Relaxed point defects in Zn4SeS3 (R3m)

Each is one defect in a periodic cell, named by the atoms that it adds and removes. Nearby atoms may have rearranged, and its site needn't be the most stable one. Unless it was free, the lattice is the bulk crystal's, which may come from another functional.

One interstitial O atom (OS21Se7Zn28, charge -2), loosely relaxed in r2SCAN:
57
Lattice="-9.6473 3.3419 0 -1.9295 10.0258 0 -1.9295 -1.114 -12.6125" pbc="T T T"
Zn -7.702 2.215 -12.572
Zn -11.578 8.906 -12.61
S -7.704 2.217 -10.279
S -3.855 2.251 -10.317
S -9.636 5.606 -10.31
S -5.815 5.577 -10.335
S -11.571 8.892 -10.304
S -7.748 8.911 -10.321
S -3.867 8.914 -10.285
Zn -3.898 0.017 -9.557
Zn -9.624 3.375 -9.563
Zn -3.863 6.65 -9.56
Zn -5.779 3.359 -9.532
Zn -11.57 6.673 -9.476
Zn -7.703 6.704 -9.477
Zn -9.664 10.02 -9.475
S -9.469 3.444 -7.304
S -3.87 6.468 -7.303
S -5.974 10.14 -7.3
S -1.881 3.202 -7.171
S -5.792 3.346 -7.205
S -7.633 6.802 -7.172
S -9.802 10.044 -7.17
Zn -3.783 4.33 -6.488
Zn -7.65 4.579 -6.489
Zn -9.652 7.794 -6.491
Zn -7.867 11.139 -6.492
Zn -5.511 7.967 -6.351
Zn -1.92 0.775 -6.344
Zn -11.883 11.3 -6.347
O -3.867 8.909 -5.733
S -7.735 4.415 -4.121
S -3.887 4.48 -4.126
S -9.648 7.791 -4.124
S -7.69 11.155 -4.123
S -1.918 1.268 -3.993
S -5.933 7.723 -3.996
S -11.451 11.041 -3.997
Zn -3.859 8.903 -3.748
Zn -3.859 2.28 -3.359
Zn -5.836 5.532 -3.358
Zn -1.92 5.508 -3.355
Zn -7.766 8.936 -3.373
Zn -7.679 2.199 -3.341
Zn -9.605 5.596 -3.34
Se -3.86 8.922 -1.033
Se -3.869 2.223 -0.901
Se -5.793 5.543 -0.9
Se -9.625 5.571 -0.882
Se -1.945 5.568 -0.902
Se -7.735 8.928 -0.921
Se -9.64 12.264 -0.874
Zn -1.922 3.341 -0.016
Zn -7.696 6.703 -0.005
Zn -3.877 6.745 -0.045
Zn -5.754 9.994 -0.031
Zn -1.978 10 -0.002

One interstitial O atom (OS21Se7Zn28), loosely relaxed in r2SCAN:
57
Lattice="-9.6473 3.3419 0 -1.9295 10.0258 0 -1.9295 -1.114 -12.6125" pbc="T T T"
Zn -3.844 8.781 -12.562
S -7.698 2.221 -10.331
S -3.838 2.207 -10.31
S -9.621 5.555 -10.338
S -5.771 5.561 -10.327
S -11.557 8.877 -10.312
S -7.699 8.902 -10.309
S -3.838 8.86 -10.262
Zn -3.833 -0.02 -9.558
Zn -9.622 3.33 -9.58
Zn -5.762 3.338 -9.588
Zn -11.543 6.646 -9.561
Zn -7.699 6.671 -9.567
Zn -9.633 10.023 -9.587
Zn -3.834 6.636 -9.544
S -5.764 3.36 -7.255
S -9.631 10.075 -7.255
S -1.906 3.338 -7.223
S -9.627 3.353 -7.245
S -7.7 6.685 -7.227
S -3.844 6.682 -7.216
S -5.771 10.027 -7.225
Zn -9.619 7.831 -6.558
Zn -5.758 1.143 -6.498
Zn -1.902 1.106 -6.486
Zn -7.694 4.451 -6.484
Zn -3.832 4.456 -6.477
Zn -5.77 7.806 -6.476
Zn -11.568 11.163 -6.491
S -9.601 8.259 -4.265
S -7.649 4.348 -4.162
S -11.577 11.224 -4.158
S -7.604 11.259 -4.168
S -1.937 1.103 -4.147
S -3.832 4.513 -4.148
S -5.785 7.793 -4.144
Zn -7.653 2.174 -3.387
Zn -3.783 2.324 -3.366
Zn -5.812 5.561 -3.395
Zn -1.976 5.695 -3.394
O -9.11 7.015 -3.37
Zn -3.881 8.91 -3.387
Zn -7.555 9.097 -3.387
Zn -9.614 5.184 -3.253
Se -5.781 5.539 -0.958
Se -1.895 5.515 -0.955
Se -7.693 8.888 -0.959
Se -3.836 2.197 -0.932
Se -3.85 8.849 -0.939
Se -9.624 12.198 -0.939
Se -9.631 5.419 -0.822
Zn -7.711 6.648 -0.069
Zn -5.773 3.316 -0.042
Zn -1.888 3.283 -0.026
Zn -3.83 6.617 -0.041
Zn -9.615 9.979 -0.026
Zn -5.766 9.985 -0.02

One interstitial O atom (OS21Se7Zn28, charge -1, atomic moments summing to 0.8 μB), relaxed in r2SCAN:
57
Lattice="-9.6473 3.3419 0 -1.9295 10.0258 0 -1.9295 -1.114 -12.6125" pbc="T T T"
Zn -3.821 2.145 -12.595
Zn -7.655 2.4 -12.584
Zn -5.505 5.779 -12.502
Zn -3.869 8.633 -12.474
Zn -11.858 9.086 -12.466
O -3.863 6.727 -11.85
S -7.736 2.235 -10.258
S -3.884 2.303 -10.269
S -9.64 5.615 -10.28
S -7.674 8.955 -10.282
S -5.893 5.55 -10.172
S -3.847 9.116 -10.152
S -11.435 8.869 -10.15
Zn -3.829 6.734 -9.797
Zn -3.863 0.102 -9.491
Zn -9.607 3.425 -9.473
Zn -5.831 3.355 -9.492
Zn -11.558 6.677 -9.493
Zn -7.746 6.741 -9.51
Zn -9.579 10.035 -9.48
S -3.86 6.733 -7.279
S -5.797 3.369 -7.153
S -1.935 3.378 -7.161
S -7.73 6.739 -7.179
S -5.791 10.076 -7.151
S -9.626 3.387 -7.136
S -9.629 10.064 -7.142
Zn -3.866 4.54 -6.479
Zn -5.761 7.817 -6.47
Zn -11.604 11.151 -6.45
Zn -5.778 1.149 -6.395
Zn -1.919 1.165 -6.425
Zn -7.701 4.523 -6.412
Zn -9.644 7.829 -6.413
S -1.933 1.178 -4.099
S -7.693 4.515 -4.08
S -3.886 4.494 -4.141
S -9.632 7.803 -4.088
S -5.814 7.83 -4.129
S -11.593 11.171 -4.103
S -7.715 11.161 -4.075
Zn -7.72 2.272 -3.385
Zn -1.934 5.568 -3.413
Zn -3.898 8.964 -3.403
Zn -3.863 2.279 -3.345
Zn -9.633 5.581 -3.293
Zn -5.761 5.624 -3.292
Zn -7.717 8.936 -3.288
Se -1.929 5.416 -1.014
Se -4.018 9.047 -1.011
Se -9.503 12.367 -0.972
Se -3.887 2.259 -0.893
Se -7.905 8.977 -0.855
Se -9.614 5.438 -0.845
Se -5.675 5.748 -0.841
Zn -7.743 6.731 -0.008
Zn -5.938 10.046 -0.006
